Relaxed structures from a DFT study of atomic N adsorbed on Ru(0001) precovered with 3.9 CN per nm²

They can include metastable forms and reference structures, such as a clean host or a free molecule. Learned potentials proposed many of the starting structures, and made any amorphous part.

A slab (C4N5Ru64), relaxed in rev-vdW-DF2 with the first 32 atoms held:
73
Lattice="10.8425 0 0 -5.4212 9.3898 0 0 0 22.5" pbc="T T F"
Ru 0 1.565 6
Ru 2.711 1.565 6
Ru 5.421 1.565 6
Ru 8.132 1.565 6
Ru -1.355 3.912 6
Ru 1.355 3.912 6
Ru 4.066 3.912 6
Ru 6.777 3.912 6
Ru -2.711 6.26 6
Ru 0 6.26 6
Ru 2.711 6.26 6
Ru 5.421 6.26 6
Ru -4.066 8.607 6
Ru -1.355 8.607 6
Ru 1.355 8.607 6
Ru 4.066 8.607 6
Ru 1.355 0.783 8.138
Ru 4.066 0.783 8.138
Ru 6.777 0.783 8.138
Ru 9.487 0.783 8.138
Ru 0 3.13 8.138
Ru 2.711 3.13 8.138
Ru 5.421 3.13 8.138
Ru 8.132 3.13 8.138
Ru -1.355 5.477 8.138
Ru 1.355 5.477 8.138
Ru 4.066 5.477 8.138
Ru 6.777 5.477 8.138
Ru -2.711 7.825 8.138
Ru 0 7.825 8.138
Ru 2.711 7.825 8.138
Ru 5.421 7.825 8.138
Ru 5.413 1.551 10.239
Ru 0.007 1.564 10.275
Ru 2.728 1.576 10.251
Ru 8.136 1.566 10.272
Ru -1.357 3.915 10.259
Ru 1.361 3.923 10.28
Ru 4.07 3.899 10.273
Ru 6.791 3.897 10.275
Ru -2.706 6.269 10.273
Ru 0.003 6.259 10.264
Ru 2.713 6.269 10.294
Ru 5.418 6.26 10.268
Ru -4.067 8.596 10.273
Ru -1.355 8.6 10.266
Ru 1.368 8.606 10.268
Ru 4.069 8.603 10.264
Ru 1.409 0.78 12.321
Ru 4.047 0.767 12.335
Ru -0.017 3.112 12.349
Ru 4.071 5.446 12.347
Ru 1.379 5.471 12.326
Ru 6.744 5.521 12.348
Ru -2.708 7.815 12.325
Ru -0.003 7.789 12.344
Ru 6.74 0.833 12.354
Ru 9.495 0.833 12.367
Ru 5.451 3.114 12.351
Ru 8.165 3.086 12.367
Ru 2.698 3.168 12.379
Ru -1.354 5.517 12.367
Ru 2.649 7.783 12.442
Ru 5.5 7.79 12.379
N 4.154 8.627 13.391
C 2.702 1.826 13.827
C -1.347 4.194 13.826
C 1.201 8.928 13.837
C 5.452 4.391 13.856
N 2.732 0.665 14.25
N -1.336 3.038 14.266
N 5.36 5.529 14.303
N 1.207 7.776 14.284

A slab (C4N5Ru64), relaxed in rev-vdW-DF2 with the first 32 atoms held:
73
Lattice="10.8425 0 0 -5.4212 9.3898 0 0 0 22.5" pbc="T T F"
Ru 0 1.565 6
Ru 2.711 1.565 6
Ru 5.421 1.565 6
Ru 8.132 1.565 6
Ru -1.355 3.912 6
Ru 1.355 3.912 6
Ru 4.066 3.912 6
Ru 6.777 3.912 6
Ru -2.711 6.26 6
Ru 0 6.26 6
Ru 2.711 6.26 6
Ru 5.421 6.26 6
Ru -4.066 8.607 6
Ru -1.355 8.607 6
Ru 1.355 8.607 6
Ru 4.066 8.607 6
Ru 1.355 0.783 8.138
Ru 4.066 0.783 8.138
Ru 6.777 0.783 8.138
Ru 9.487 0.783 8.138
Ru 0 3.13 8.138
Ru 2.711 3.13 8.138
Ru 5.421 3.13 8.138
Ru 8.132 3.13 8.138
Ru -1.355 5.477 8.138
Ru 1.355 5.477 8.138
Ru 4.066 5.477 8.138
Ru 6.777 5.477 8.138
Ru -2.711 7.825 8.138
Ru 0 7.825 8.138
Ru 2.711 7.825 8.138
Ru 5.421 7.825 8.138
Ru -1.338 3.899 10.245
Ru -0.014 6.266 10.248
Ru 8.146 1.542 10.287
Ru 0.01 1.56 10.279
Ru 2.733 1.558 10.273
Ru 5.413 1.553 10.277
Ru 1.347 3.914 10.274
Ru 4.068 3.905 10.254
Ru 6.79 3.914 10.259
Ru -2.718 6.244 10.282
Ru 2.71 6.271 10.284
Ru 5.43 6.265 10.29
Ru -4.074 8.607 10.28
Ru -1.343 8.61 10.261
Ru 1.369 8.588 10.257
Ru 4.066 8.604 10.257
Ru 4.052 0.766 12.335
Ru 2.768 3.139 12.335
Ru 5.453 3.161 12.328
Ru 8.122 3.164 12.325
Ru 4.085 5.412 12.332
Ru 6.75 5.484 12.343
Ru 0.006 7.845 12.348
Ru 1.431 0.792 12.361
Ru 6.734 0.791 12.351
Ru 9.507 0.845 12.445
Ru -0.033 3.14 12.351
Ru -1.348 5.471 12.354
Ru 1.359 5.5 12.366
Ru -2.704 7.85 12.351
Ru 2.641 7.805 12.388
Ru 5.499 7.774 12.391
N 4.059 8.519 13.393
C 6.756 2.097 13.847
C -1.349 6.777 13.84
C 0.38 1.53 13.851
C 2.462 4.831 13.857
N 6.831 3.26 14.241
N -0.605 2.105 14.318
N 3.429 4.241 14.32
N -1.338 7.934 14.262

A slab (C4N5Ru64), relaxed in rev-vdW-DF2 with the first 32 atoms held:
73
Lattice="10.8425 0 0 -5.4212 9.3898 0 0 0 22.5" pbc="T T F"
Ru 0 1.565 6
Ru 2.711 1.565 6
Ru 5.421 1.565 6
Ru 8.132 1.565 6
Ru -1.355 3.912 6
Ru 1.355 3.912 6
Ru 4.066 3.912 6
Ru 6.777 3.912 6
Ru -2.711 6.26 6
Ru 0 6.26 6
Ru 2.711 6.26 6
Ru 5.421 6.26 6
Ru -4.066 8.607 6
Ru -1.355 8.607 6
Ru 1.355 8.607 6
Ru 4.066 8.607 6
Ru 1.355 0.783 8.138
Ru 4.066 0.783 8.138
Ru 6.777 0.783 8.138
Ru 9.487 0.783 8.138
Ru 0 3.13 8.138
Ru 2.711 3.13 8.138
Ru 5.421 3.13 8.138
Ru 8.132 3.13 8.138
Ru -1.355 5.477 8.138
Ru 1.355 5.477 8.138
Ru 4.066 5.477 8.138
Ru 6.777 5.477 8.138
Ru -2.711 7.825 8.138
Ru 0 7.825 8.138
Ru 2.711 7.825 8.138
Ru 5.421 7.825 8.138
Ru -0.018 1.567 10.246
Ru 4.077 8.609 10.248
Ru 2.713 1.571 10.273
Ru 5.421 1.573 10.269
Ru 8.138 1.552 10.278
Ru -1.342 3.906 10.26
Ru 1.359 3.904 10.274
Ru 4.081 3.895 10.26
Ru 6.785 3.904 10.267
Ru -2.706 6.256 10.273
Ru 0.001 6.26 10.276
Ru 2.73 6.274 10.282
Ru 5.431 6.258 10.293
Ru -4.072 8.6 10.285
Ru -1.349 8.595 10.259
Ru 1.362 8.607 10.272
Ru 4.063 0.736 12.331
Ru 1.368 0.833 12.337
Ru 4.056 5.431 12.339
Ru -1.374 5.487 12.342
Ru 1.371 5.477 12.309
Ru 6.782 5.499 12.335
Ru 0.008 7.792 12.339
Ru 6.751 0.837 12.369
Ru 9.502 0.829 12.376
Ru 0.012 3.104 12.383
Ru 5.449 3.116 12.376
Ru 8.117 3.119 12.351
Ru 2.693 3.162 12.352
Ru -2.696 7.83 12.355
Ru 2.661 7.79 12.427
Ru 5.493 7.765 12.391
N 4.154 8.61 13.398
C -1.163 3.813 13.806
C 4.282 3.766 13.829
C 1.242 8.902 13.835
C 2.443 0.169 13.854
N -2.166 4.404 14.23
N 3.281 4.357 14.252
N 1.247 7.747 14.274
N -1.998 8.977 14.304

A slab (C4N5Ru64), relaxed in rev-vdW-DF2 with the first 32 atoms held:
73
Lattice="10.8425 0 0 -5.4212 9.3898 0 0 0 22.5" pbc="T T F"
Ru 0 1.565 6
Ru 2.711 1.565 6
Ru 5.421 1.565 6
Ru 8.132 1.565 6
Ru -1.355 3.912 6
Ru 1.355 3.912 6
Ru 4.066 3.912 6
Ru 6.777 3.912 6
Ru -2.711 6.26 6
Ru 0 6.26 6
Ru 2.711 6.26 6
Ru 5.421 6.26 6
Ru -4.066 8.607 6
Ru -1.355 8.607 6
Ru 1.355 8.607 6
Ru 4.066 8.607 6
Ru 1.355 0.783 8.138
Ru 4.066 0.783 8.138
Ru 6.777 0.783 8.138
Ru 9.487 0.783 8.138
Ru 0 3.13 8.138
Ru 2.711 3.13 8.138
Ru 5.421 3.13 8.138
Ru 8.132 3.13 8.138
Ru -1.355 5.477 8.138
Ru 1.355 5.477 8.138
Ru 4.066 5.477 8.138
Ru 6.777 5.477 8.138
Ru -2.711 7.825 8.138
Ru 0 7.825 8.138
Ru 2.711 7.825 8.138
Ru 5.421 7.825 8.138
Ru 2.705 6.23 10.247
Ru 0.008 1.549 10.278
Ru 2.721 1.567 10.258
Ru 5.419 1.568 10.283
Ru 8.136 1.57 10.263
Ru -1.359 3.921 10.279
Ru 1.352 3.92 10.286
Ru 4.066 3.915 10.269
Ru 6.788 3.907 10.267
Ru -2.698 6.269 10.284
Ru 0.004 6.267 10.25
Ru 5.421 6.267 10.256
Ru -4.073 8.616 10.263
Ru -1.34 8.608 10.28
Ru 1.348 8.6 10.276
Ru 4.078 8.603 10.265
Ru 1.37 0.751 12.345
Ru 9.48 0.777 12.333
Ru 0.002 3.08 12.343
Ru 5.438 3.133 12.316
Ru 6.771 5.466 12.342
Ru -2.728 7.844 12.308
Ru 2.738 7.823 12.326
Ru 4.076 0.753 12.367
Ru 6.796 0.805 12.351
Ru 8.111 3.133 12.352
Ru 2.71 3.165 12.38
Ru 1.45 5.447 12.385
Ru 4.054 5.441 12.362
Ru -1.404 5.468 12.439
Ru 5.434 7.846 12.373
Ru -0.002 7.901 12.391
N 0.084 6.314 13.397
C 2.711 1.81 13.819
C -1.41 3.954 13.831
C 5.446 6.51 13.822
C 2.684 9.073 13.854
N 2.675 0.652 14.25
N 5.375 5.349 14.239
N 8.085 0.812 14.322
N -0.662 3.231 14.468

A slab (C4N5Ru64), relaxed in rev-vdW-DF2 with the first 32 atoms held:
73
Lattice="10.8425 0 0 -5.4212 9.3898 0 0 0 22.5" pbc="T T F"
Ru 0 1.565 6
Ru 2.711 1.565 6
Ru 5.421 1.565 6
Ru 8.132 1.565 6
Ru -1.355 3.912 6
Ru 1.355 3.912 6
Ru 4.066 3.912 6
Ru 6.777 3.912 6
Ru -2.711 6.26 6
Ru 0 6.26 6
Ru 2.711 6.26 6
Ru 5.421 6.26 6
Ru -4.066 8.607 6
Ru -1.355 8.607 6
Ru 1.355 8.607 6
Ru 4.066 8.607 6
Ru 1.355 0.783 8.138
Ru 4.066 0.783 8.138
Ru 6.777 0.783 8.138
Ru 9.487 0.783 8.138
Ru 0 3.13 8.138
Ru 2.711 3.13 8.138
Ru 5.421 3.13 8.138
Ru 8.132 3.13 8.138
Ru -1.355 5.477 8.138
Ru 1.355 5.477 8.138
Ru 4.066 5.477 8.138
Ru 6.777 5.477 8.138
Ru -2.711 7.825 8.138
Ru 0 7.825 8.138
Ru 2.711 7.825 8.138
Ru 5.421 7.825 8.138
Ru -0.001 1.559 10.273
Ru 2.729 1.569 10.258
Ru 5.424 1.564 10.27
Ru 8.143 1.567 10.278
Ru -1.371 3.92 10.25
Ru 1.361 3.921 10.284
Ru 4.067 3.917 10.267
Ru 6.777 3.904 10.261
Ru 0.002 6.248 10.26
Ru -2.705 6.262 10.276
Ru 2.716 6.256 10.282
Ru 5.428 6.259 10.267
Ru -4.074 8.603 10.269
Ru -1.351 8.602 10.271
Ru 1.356 8.585 10.281
Ru 4.091 8.604 10.259
Ru 1.401 0.81 12.329
Ru 4.106 0.786 12.342
Ru 6.788 0.772 12.308
Ru 9.458 0.787 12.349
Ru -0.024 3.091 12.335
Ru 4.047 5.469 12.331
Ru 2.75 7.851 12.337
Ru 2.728 3.122 12.359
Ru 5.403 3.121 12.366
Ru 8.164 3.156 12.357
Ru -1.385 5.445 12.372
Ru 1.453 5.447 12.388
Ru 6.808 5.496 12.358
Ru -2.759 7.832 12.368
Ru 5.459 7.792 12.385
Ru 0.009 7.891 12.425
N 0.057 6.19 13.391
C 6.561 3.789 13.813
C 4.298 8.5 13.817
C -1.67 8.554 13.85
C 1.08 2.487 13.853
N 7.572 4.357 14.248
N 3.285 9.07 14.244
N 2.082 1.948 14.307
N -0.669 9.128 14.287
